Relaxed surfaces of Tl2Sb2P2O9 (P-1)

Miller indices refer to the conventional cell with roughly a = 7.6 Å, b = 8.3 Å, c = 9.7 Å, alpha = 67.3°, beta = 88.1°, gamma = 75.3°. A slab's termination, or an adsorbate's site, needn't be the most stable one. Unless it was free, the lattice is the bulk crystal's, which may come from another functional.

A (110) slab (36 O, 8 P, 8 Sb and 8 Tl atoms), relaxed in r2SCAN:
60
Lattice="9.6977 0 0 2.9505 9.2722 0 0 0 26.4532" pbc="T T F"
Tl 2.503 2.652 7.742
Sb 7.871 7.617 8.499
O 4.456 7.811 8.54
Sb 2.968 6.347 8.641
O 3.453 0.08 8.675
O 9.294 6.063 8.716
O 1.139 1.04 8.943
O 1.518 4.571 9.133
Tl 6.449 2.988 9.19
P 4.98 9.103 9.199
O 9.181 8.854 9.354
O 8.874 3.695 9.594
P 9.782 4.906 9.606
O 4.273 5.157 9.611
O 7.075 6.922 10.131
O 11.988 7.229 10.216
O 5.021 8.914 10.764
P 6.313 0.02 10.87
O 7.169 1.273 10.922
O 9.875 5.382 11.114
Tl 9.679 1.845 11.201
P 4.342 4.998 11.185
O 4.876 0.291 11.367
O 5.276 3.825 11.464
O 2.929 4.777 11.735
Sb 6.357 7.771 11.721
O 9.828 8.134 11.712
O 4.878 6.302 11.804
Sb 11.265 6.584 11.897
Tl 4.342 2.163 13.178
Tl 7.494 4.362 13.275
O 6.958 0.224 14.649
Sb 3.522 9.214 14.556
O 8.907 1.749 14.718
O 4.959 7.664 14.741
Sb 8.43 8.027 14.733
O 6.56 2.7 14.989
O 6.96 6.234 15.087
O 1.961 1.144 15.339
P 7.494 1.527 15.269
Tl 2.157 4.68 15.252
O 4.668 5.252 15.531
P 5.524 6.505 15.583
O 9.766 6.883 15.689
O 2.798 8.568 16.237
O 7.712 8.876 16.323
O 7.563 1.368 16.843
P 2.054 1.619 16.847
O 2.962 2.83 16.859
O 5.605 6.943 17.099
O 0.621 1.954 17.32
Tl 5.387 3.537 17.263
P 9.807 6.694 17.254
O 10.697 5.486 17.511
O 2.542 0.463 17.737
Sb 8.868 0.178 17.813
O 8.383 6.445 17.778
O 10.331 7.986 17.914
Sb 6.915 8.18 17.954
Tl 9.333 3.873 18.711

A (111) slab (36 O, 8 P, 8 Sb and 8 Tl atoms), relaxed in r2SCAN with the first 22 atoms held:
60
Lattice="9.6977 0 0 -2.433 9.7414 0 0 0 26.6639" pbc="T T F"
Tl -0.251 8.121 11.148
O -1.365 5.807 11.192
O 9.228 0.841 11.404
Sb 5.883 0.991 11.493
O -0.378 3.671 11.982
Sb 0.942 2.177 12.197
O 4.4 2.341 12.157
P 3.904 3.791 12.258
O 2.492 3.76 12.88
O 4.842 4.706 13.022
Tl 3.98 7.128 12.952
O 6.443 7.371 13.642
Tl 7.304 4.949 13.712
O -0.905 8.317 13.784
P 7.381 8.285 14.406
Sb 3.078 0.159 14.467
O 6.885 9.736 14.507
O 1.964 8.406 14.682
Sb 7.834 1.344 15.171
O 4.49 1.494 15.26
Tl 1.838 3.955 15.516
O 2.952 6.27 15.472
Tl -1.284 9.622 7.416
O 3.457 0.122 7.95
O 5.856 0.994 8.133
Sb 7.27 2.525 8.639
P 4.422 0.992 8.707
O 3.982 2.475 8.782
O 8.686 1.105 8.918
Sb 2.461 3.812 9.409
O -0.97 3.965 9.495
O 7.265 8.726 9.725
Tl 6.123 6.337 10.043
P 8.735 0.102 10.143
O 4.519 0.404 10.177
O 1.696 2.323 10.409
O 4.896 9.315 10.424
O 6.63 2.464 10.474
O 0.992 5.172 10.484
P -0.432 4.667 10.743
O 3.771 4.416 10.807
P 2.018 7.409 15.921
O 7.513 7.661 15.857
O 6.389 2.762 16.239
O 0.595 6.905 16.18
O 4.654 9.613 16.19
O 2.324 0.013 16.254
O 9.198 1.932 16.486
P 4.982 2.233 16.521
Tl 5.162 5.74 16.621
O 4.019 3.351 16.939
O 2.556 8.112 17.169
Sb -0.875 8.265 17.255
O 5.032 1.23 17.746
O -2.395 9.602 17.882
P 9.296 1.343 17.957
Sb 4.015 9.552 18.025
O 7.861 1.342 18.531
O 0.563 2.214 18.714
Tl 2.871 2.455 19.248

A (210) slab (54 O, 12 P, 12 Sb and 12 Tl atoms), relaxed in r2SCAN with the first 34 atoms held:
90
Lattice="9.7303 0 0 3.6027 15.1351 0 0 0 27.2111" pbc="T T F"
O 3.292 2.605 11.266
O 1.825 5.197 11.687
O 8.645 0.234 11.835
O 7.177 2.826 12.256
O 2.734 7.423 12.314
O 2.462 0.636 12.53
Sb 6.587 0.947 12.632
P 3.251 1.931 12.696
O 4.598 4.819 12.661
P 1.74 6.328 12.733
Sb 3.685 9.254 12.767
O 10.051 6.829 12.916
O 5.34 8.182 13.084
Tl 7.108 13.378 13.126
O 4.693 1.67 13.173
Tl 8.715 8.965 13.42
O 4.932 11 13.529
O 2.597 2.903 13.683
Tl 8.544 4.939 13.791
O 12.566 12.234 14.038
Tl 0.42 0.526 14.085
O 2.188 5.722 14.127
O 7.208 7.075 14.295
Sb 3.843 4.649 14.444
P 5.788 7.575 14.479
O 2.93 9.084 14.55
P 4.277 11.973 14.515
Sb 10.672 12.957 14.579
O 5.067 13.267 14.682
O 4.794 6.481 14.897
O 10.082 11.078 14.955
O 8.614 13.67 15.377
O 5.704 8.707 15.524
O 4.236 11.299 15.945
Sb 9.947 11.034 7.415
O 9.468 9.176 7.767
O 8.283 11.751 8.28
O 9.215 14.015 8.699
O 11.107 11.312 8.945
Sb 6.668 0.789 9.09
O 8.423 7.418 9.214
P 9.533 8.467 9.215
Tl 10.128 5.377 9.346
P 8.33 12.942 9.315
O 10.887 7.851 9.415
O 11.914 14.838 9.39
O 6.912 13.368 9.627
Tl 2.102 0.534 9.69
O 7.829 2.482 9.844
Tl 5.093 11.72 10.149
O 9.206 9.603 10.231
O 5.757 3.762 10.344
Tl 6.53 6.871 10.544
O 8.943 12.366 10.639
O 4.162 13.915 10.596
P 7.202 3.491 10.818
Sb 10.546 11.169 10.821
P 12.415 14.265 10.773
O 5.883 0.578 10.865
Sb 3.831 4.51 10.898
O 7.989 4.782 10.969
O 11.599 13.031 11.151
O 5.66 0.872 16.06
O 9.27 9.121 16.242
Sb 3.698 9.393 16.313
O 11.376 13.325 16.346
Sb 6.713 2.735 16.39
P 10.057 10.413 16.394
P 8.447 14.774 16.438
O 8.316 1.538 16.572
O 6.969 15.124 16.615
Tl 10.729 7.033 16.668
O 11.502 10.142 16.868
O 8.053 4.301 16.98
Tl 2.436 2.184 17.063
O 9.43 11.421 17.367
Tl 5.427 13.369 17.521
O 0.617 0.535 17.584
O 6.372 6.053 17.796
O 8.948 14.201 17.821
P 8.929 0.961 17.896
Tl 7.131 8.527 17.865
P 7.726 5.437 17.996
O 8.836 6.486 17.997
Sb 10.591 13.114 18.121
O 6.152 2.592 18.266
O 11.646 15.024 18.513
O 8.976 2.152 18.931
O 7.791 4.728 19.444
Sb 7.312 2.869 19.796

A (001) slab (36 O, 8 P, 8 Sb and 8 Tl atoms), relaxed in r2SCAN:
60
Lattice="7.6017 0 0 2.098 7.9846 0 0 0 30.6017" pbc="T T F"
Tl 5.555 4.889 6.577
Tl 1.578 2.389 7.279
O 4.179 2.941 7.476
O 7.838 4.446 7.745
O 5.777 1.081 8.234
P 4.644 2.037 8.606
O 6.39 6.264 8.645
O 8.919 6.441 8.83
P 7.694 5.458 8.876
O 3.369 1.168 9.005
O 5.099 2.834 9.845
Sb 6.943 0.144 9.897
O 7.61 4.813 10.264
Sb 5.531 7.618 10.322
O 2.578 3.818 10.736
O 7.371 7.91 10.87
Sb 4.406 4.2 11.274
O 2.338 6.978 11.434
Sb 8.531 3.61 11.752
O 2.862 0.924 11.872
O 4.527 2.704 12.61
O 8.643 5.287 12.827
P 2.256 6.308 12.813
O 3.547 5.489 13.015
P 3.312 1.8 13.058
O 2.136 2.709 13.435
O 2.013 7.279 13.952
O 3.81 0.966 14.233
Tl 5.841 6.262 14.244
Tl 6.565 1.624 14.461
Tl 1.667 5.978 16.141
Tl 2.392 1.339 16.358
O 4.422 6.636 16.369
O 6.219 0.323 16.65
O 6.097 4.892 17.167
P 4.92 5.802 17.544
O 4.686 2.113 17.587
P 5.976 1.294 17.789
O 7.191 2.314 17.775
O 3.705 4.897 17.992
O 5.37 6.678 18.729
Sb 7.303 3.992 18.85
O 5.895 0.624 19.168
Sb 3.826 3.402 19.328
O 2.96 7.676 19.732
O 5.655 3.784 19.865
O 8.224 2.789 20.338
Sb 4.799 7.968 20.28
Sb 8.891 7.458 20.705
O 3.133 4.768 20.757
O 4.864 6.434 21.597
P 8.14 2.144 21.726
O 6.915 1.161 21.772
O 1.842 1.338 21.956
P 3.588 5.565 21.996
O 2.455 6.521 22.368
O 7.996 3.156 22.857
O 4.053 4.661 23.126
Tl 6.654 5.213 23.322
Tl 2.678 2.712 24.025
